Relaxed point defects in Hf2CN (R-3m)

Each is one defect in a periodic cell, named by the atoms that it adds and removes. Nearby atoms may have rearranged, and its site needn't be the most stable one. Unless it was free, the lattice is the bulk crystal's, which may come from another functional.

One interstitial H atom (C13HHf26N13), relaxed in r2SCAN with the lattice free:
53
Lattice="-4.8708 -4.687 5.3052 -6.4944 1.8748 -5.3052 -9.7417 -9.3739 -5.3052" pbc="T T T"
Hf -14.605 -6.57 -9.311
N -14.598 -8.439 -7.967
N -12.987 -5.632 -7.964
Hf -17.845 -10.319 -6.614
Hf -16.219 -7.515 -6.61
Hf -12.981 -7.51 -6.613
Hf -11.356 -4.693 -6.614
Hf -9.723 -1.87 -6.61
C -12.977 -9.379 -5.428
C -16.217 -9.38 -5.3
C -14.599 -6.57 -5.305
C -11.358 -6.573 -5.3
C -9.725 -3.757 -5.316
C -8.109 -0.936 -5.3
Hf -16.23 -11.258 -4.001
Hf -14.579 -8.455 -3.995
Hf -11.375 -8.453 -3.995
Hf -12.977 -5.623 -4.001
Hf -9.731 -5.627 -4.008
Hf -11.354 -2.812 -4.006
Hf -8.103 -2.818 -4.008
Hf -6.476 -0.008 -4.001
H -12.977 -9.379 -3.336
N -16.219 -7.507 -2.664
N -9.735 -7.507 -2.664
N -11.35 -4.682 -2.659
N -8.106 -4.692 -2.658
N -9.73 -1.874 -2.664
N -6.475 -1.887 -2.659
N -14.72 -10.384 -2.613
N -11.235 -10.386 -2.613
N -12.976 -7.367 -2.613
Hf -14.612 -12.19 -1.305
Hf -12.977 -9.379 -1.327
Hf -11.352 -6.564 -1.309
Hf -8.107 -6.561 -1.312
Hf -9.724 -3.757 -1.312
Hf -6.487 -3.758 -1.312
Hf -4.851 -0.943 -1.308
C -12.977 -11.249 -0.011
C -11.357 -8.445 -0.011
C -9.728 -5.631 -0.005
C -6.482 -5.627 -0.005
C -11.357 -2.817 0
C -8.108 -2.818 -0.005
C -4.856 -2.814 0
Hf -11.355 -10.319 1.297
Hf -9.725 -7.506 1.299
Hf -8.106 -4.692 1.293
Hf -3.234 -1.855 1.311
N -8.109 -6.566 2.643
N -6.482 -3.758 2.643
Hf -6.485 -5.622 3.997

One interstitial He atom (C16HeHf32N16), relaxed in r2SCAN with the lattice free:
65
Lattice="-6.4989 -3.7522 -5.3067 0 -7.5043 5.3067 -6.4989 3.7522 5.3067" pbc="T T T"
N -4.874 -4.7 -2.643
He -8.121 -2.825 -2.157
Hf -8.121 -6.587 -1.307
Hf -4.863 -6.584 -1.3
Hf -6.431 -3.8 -1.261
Hf -3.236 -3.767 -1.3
Hf -11.38 -0.944 -1.307
Hf -4.863 -0.944 -1.307
C -6.493 -5.64 0.007
C -8.121 -2.825 0.035
C -4.869 -2.827 0.007
C -9.745 -0.007 0.007
C -6.497 -0.007 0.007
C -3.243 -0.008 0
Hf -6.486 -7.519 1.312
Hf -8.121 -4.701 1.319
Hf -4.862 -4.706 1.321
Hf -9.746 -1.887 1.319
Hf -6.496 -1.887 1.319
Hf -3.238 -1.894 1.312
N -6.41 -9.341 2.642
N -1.622 -1.049 2.642
N -8.121 -6.579 2.664
N -4.871 -6.575 2.657
N -9.746 -3.763 2.658
N -6.497 -3.763 2.658
N -3.248 -3.764 2.657
N -8.121 -0.949 2.658
N -4.87 -0.947 2.664
N -9.744 1.865 2.657
N -6.498 1.865 2.657
Hf -8.121 -8.378 4.045
Hf -12.989 -5.635 3.99
Hf -9.747 -5.627 4.007
Hf -6.495 -5.627 4.007
Hf -3.253 -5.635 3.99
Hf -8.121 -2.825 4.005
Hf -4.881 -2.832 4.007
Hf -6.507 -0.015 4.007
Hf -3.312 -0.048 4.045
Hf -8.121 2.796 3.99
C -11.37 -4.7 5.309
C -8.121 -4.698 5.311
C -4.873 -4.7 5.309
C -1.622 -4.706 5.307
C -9.743 -1.888 5.311
C -6.499 -1.888 5.311
C -3.251 -1.888 5.314
C -8.121 0.926 5.309
C -4.875 0.925 5.314
C -6.501 3.744 5.307
Hf -1.622 -6.577 6.508
Hf -11.369 -6.566 6.619
Hf -8.121 -6.566 6.628
Hf -4.874 -6.566 6.619
Hf -9.742 -3.761 6.614
Hf -6.5 -3.761 6.614
Hf -3.258 -3.767 6.619
Hf -8.121 -0.953 6.614
Hf -4.881 -0.954 6.628
Hf -6.505 1.858 6.619
N -3.334 -5.589 7.949
N -8.121 -2.825 7.957
N -4.872 -2.823 7.964
N -6.495 -0.012 7.964

One interstitial F atom (C16FHf32N16), relaxed in r2SCAN with the lattice free:
65
Lattice="-6.5155 -3.7617 -5.3227 0 -7.5235 5.3227 -6.5155 3.7617 5.3227" pbc="T T T"
N -4.889 -4.71 -2.632
F -8.142 -2.832 -2.062
Hf -4.877 -6.6 -1.304
Hf -6.449 -3.809 -1.269
Hf -3.246 -3.775 -1.304
Hf -4.873 -0.944 -1.315
C -6.5 -5.647 0
C -4.883 -2.847 0
C -9.759 -0.002 0
C -6.525 -0.002 0
C -3.243 -0.004 -0.005
C -0.01 -0.004 -0.005
C -8.142 -2.832 0.213
Hf -6.492 -7.54 1.313
Hf -8.142 -4.708 1.325
Hf -4.876 -4.718 1.324
Hf -9.766 -1.894 1.325
Hf -6.517 -1.894 1.325
Hf -3.24 -1.907 1.313
N -6.288 -9.285 2.592
N -1.626 -1.211 2.592
N -8.142 -6.6 2.691
N -4.869 -6.583 2.658
N -9.775 -3.775 2.682
N -6.509 -3.775 2.682
N -3.257 -3.791 2.658
N -8.142 -0.947 2.682
N -4.879 -0.948 2.691
N -9.754 1.878 2.658
N -6.53 1.878 2.658
Hf -13.021 -5.649 4
Hf -9.773 -5.644 4.019
Hf -6.511 -5.644 4.019
Hf -3.263 -5.649 4
Hf -8.142 -2.832 4.02
Hf -4.892 -2.838 4.019
Hf -1.626 -2.845 4.007
Hf -6.522 -0.014 4.019
Hf -8.142 2.802 4
Hf -4.896 2.817 4.007
Hf -8.142 -8.401 4.054
Hf -3.319 -0.047 4.054
C -11.389 -4.706 5.316
C -8.142 -4.711 5.324
C -4.895 -4.706 5.316
C -1.626 -4.727 5.317
C -9.77 -1.892 5.324
C -6.514 -1.892 5.324
C -3.269 -1.886 5.323
C -8.142 0.917 5.316
C -4.886 0.915 5.323
Hf -1.626 -6.594 6.513
Hf -11.394 -6.572 6.636
Hf -8.142 -6.584 6.647
Hf -4.89 -6.572 6.636
Hf -9.76 -3.766 6.629
Hf -6.524 -3.766 6.629
Hf -3.276 -3.778 6.636
Hf -8.142 -0.963 6.629
Hf -4.893 -0.956 6.647
Hf -6.529 1.855 6.636
N -3.481 -5.523 7.915
N -8.142 -2.832 7.978
N -4.899 -2.821 7.981
N -6.511 -0.029 7.981

One interstitial O atom (C16Hf32N16O), relaxed in r2SCAN with the lattice free:
65
Lattice="-6.5169 -3.7626 -5.3212 0 -7.5251 5.3212 -6.5169 3.7626 5.3212" pbc="T T T"
N -7.884 -4.853 -2.579
Hf -6.509 -9.404 -1.318
Hf -8.122 -6.581 -1.313
Hf -9.772 -3.763 -1.27
Hf -6.506 -3.783 -1.313
Hf -3.255 -3.769 -1.318
Hf -4.879 -0.938 -1.323
Hf -1.631 -0.938 -1.323
C -6.515 -11.278 0.001
C -8.134 -8.473 0.001
C -6.5 -5.652 0.01
C -9.772 -5.631 -0.008
C -11.389 -2.829 -0.008
C -8.155 -2.829 -0.008
C -4.874 -2.827 0.001
C -1.635 -2.827 0.001
Hf -6.51 -7.522 1.305
Hf -8.138 -4.706 1.311
Hf -4.886 -4.709 1.305
Hf -9.772 -1.877 1.311
Hf -6.525 -1.889 1.311
Hf -3.255 -1.896 1.298
O -3.255 -0.001 2.024
N -6.521 -9.412 2.632
N -4.893 -6.58 2.637
N -3.255 -3.754 2.632
N -9.772 -9.109 2.742
N -11.408 -6.561 2.661
N -8.136 -6.561 2.661
N -13.012 -3.781 2.661
N -9.772 -3.763 2.661
N -6.531 -3.781 2.661
N -5.142 -1.09 2.742
N -11.376 -0.948 2.661
N -8.167 -0.948 2.661
Hf -11.387 -8.45 4.008
Hf -8.156 -8.45 4.008
Hf -3.255 -5.65 3.999
Hf -9.772 -5.627 4.015
Hf -6.518 -5.642 4.003
Hf -11.386 -2.831 4.015
Hf -8.158 -2.831 4.015
Hf -4.905 -2.819 4.008
Hf -6.521 -0.021 4.008
C -3.255 -7.526 5.066
C -9.772 -7.511 5.331
C -6.512 -7.515 5.322
C -11.402 -4.704 5.32
C -8.142 -4.704 5.32
C -4.892 -4.71 5.322
C -9.772 -1.881 5.32
C -6.526 -1.89 5.331
Hf -11.396 -6.584 6.626
Hf -8.148 -6.584 6.626
Hf -4.897 -6.578 6.62
Hf -1.613 -6.578 6.62
Hf -9.772 -3.763 6.618
Hf -6.517 -3.759 6.626
Hf -3.255 -3.75 6.632
Hf -8.141 -0.946 6.626
Hf -4.888 -0.944 6.633
Hf -6.502 1.874 6.632
N -9.772 -5.655 7.958
N -6.505 -5.649 7.953
N -8.134 -2.817 7.958

One interstitial Co atom (C16CoHf32N16), relaxed in r2SCAN with the lattice free:
65
Lattice="-6.5257 -3.7676 -5.3264 0 -7.5352 5.3264 -6.5257 3.7676 5.3264" pbc="T T T"
N -8.156 -4.711 -2.625
Hf -6.51 -9.415 -1.306
Hf -8.156 -6.577 -1.307
Hf -9.772 -3.778 -1.307
Hf -6.54 -3.778 -1.307
Hf -3.26 -3.786 -1.306
Hf -11.406 -0.934 -1.306
Hf -8.156 -0.913 -1.289
Hf -4.906 -0.934 -1.306
C -8.156 -8.443 -0.02
C -6.526 -5.652 -0.016
C -11.388 -2.846 -0.02
C -8.156 -2.83 -0.016
C -4.924 -2.846 -0.02
C -9.794 -0.003 -0.003
C -6.518 -0.003 -0.003
Co -1.63 -0.944 0.64
Hf -6.509 -7.489 1.307
Hf -8.156 -4.711 1.309
Hf -4.927 -4.749 1.307
Hf -9.738 -1.896 1.307
Hf -6.574 -1.896 1.307
Hf -8.156 -10.103 1.406
Hf -12.826 -2.015 1.406
Hf -3.486 -2.015 1.406
N -9.803 -9.4 2.671
N -6.509 -9.4 2.671
N -8.156 -6.584 2.662
N -4.886 -6.599 2.665
N -13.04 -3.793 2.671
N -9.778 -3.775 2.662
N -6.535 -3.775 2.662
N -3.272 -3.793 2.671
N -11.393 -0.941 2.671
N -8.156 -0.936 2.665
N -4.919 -0.941 2.671
Hf -9.783 -5.651 4.011
Hf -6.529 -5.651 4.011
Hf -3.277 -5.647 4.02
Hf -11.392 -2.843 4.037
Hf -8.156 -2.833 4.011
Hf -4.92 -2.843 4.037
Hf -6.527 -0.018 4.02
C -13.032 -7.527 5.321
C -3.28 -7.527 5.321
C -11.423 -4.716 5.324
C -8.156 -4.711 5.313
C -4.889 -4.716 5.324
C -9.785 -1.88 5.324
C -6.527 -1.88 5.324
C -3.26 -1.885 5.311
C -8.156 0.919 5.321
Hf -11.41 -6.59 6.622
Hf -8.156 -6.611 6.591
Hf -4.902 -6.59 6.622
Hf -9.801 -3.761 6.591
Hf -6.511 -3.761 6.591
Hf -3.278 -3.721 6.634
Hf -8.156 -0.954 6.622
Hf -4.86 -0.982 6.634
N -9.806 -5.664 7.966
N -6.506 -5.664 7.966
N -8.156 -2.806 7.966
N -4.9 -2.832 7.991
Hf -8.156 -4.711 9.045

One interstitial B atom (BC16Hf32N16), relaxed in r2SCAN with the lattice free:
65
Lattice="-6.5415 -3.7278 -5.321 0 -7.5177 5.365 -6.5415 3.7278 5.321" pbc="T T T"
Hf -6.528 -9.35 -1.278
Hf -4.904 -6.552 -1.299
Hf -9.817 -3.719 -1.311
Hf -6.532 -3.719 -1.311
Hf -3.272 -3.715 -1.316
Hf -8.174 -6.562 -1.161
C -8.174 -8.43 0.047
C -9.823 -5.616 0.048
C -6.526 -5.616 0.048
C -3.25 -5.568 0.034
C -11.416 -2.787 -0.021
C -8.174 -2.789 0.003
C -4.932 -2.787 -0.021
Hf -11.431 -4.67 1.321
Hf -8.174 -4.655 1.332
Hf -4.918 -4.67 1.321
Hf -9.782 -1.856 1.299
Hf -6.567 -1.856 1.299
Hf -12.963 -1.806 1.252
Hf -3.385 -1.806 1.252
Hf -6.529 -7.485 1.356
Hf -1.633 -4.441 1.4
N -1.633 -2.398 2.152
B -1.633 -1.006 2.629
N -11.389 -0.921 2.642
N -8.174 -0.92 2.648
N -4.959 -0.921 2.642
N -6.526 -9.347 2.688
N -11.429 -6.549 2.688
N -8.174 -6.545 2.696
N -4.919 -6.549 2.688
N -1.633 -6.507 2.669
N -12.866 -3.867 2.748
N -3.483 -3.867 2.748
N -9.783 -3.73 2.69
N -6.565 -3.73 2.69
Hf -11.425 -8.419 4.022
Hf -8.174 -8.44 4.041
Hf -4.924 -8.419 4.022
Hf -1.633 -8.436 4.042
Hf -9.792 -5.611 4.043
Hf -6.556 -5.611 4.043
Hf -3.279 -5.622 4.043
Hf -4.903 -2.825 4.022
Hf -6.535 0.013 4.005
Hf -8.174 -2.772 4.051
C -8.174 0.952 5.11
C -13.048 -7.478 5.319
C -9.8 -7.487 5.349
C -6.549 -7.487 5.349
C -3.301 -7.478 5.319
C -11.422 -4.676 5.359
C -8.174 -4.661 5.351
C -4.927 -4.676 5.359
C -6.557 -1.84 5.355
Hf -1.633 -6.556 6.668
Hf -11.432 -6.548 6.657
Hf -8.174 -6.55 6.651
Hf -4.916 -6.548 6.657
Hf -3.278 -3.757 6.677
Hf -9.797 -3.714 6.657
Hf -6.552 -3.714 6.657
N -9.81 -5.61 7.989
N -6.538 -5.61 7.989
N -3.281 -5.619 8.009
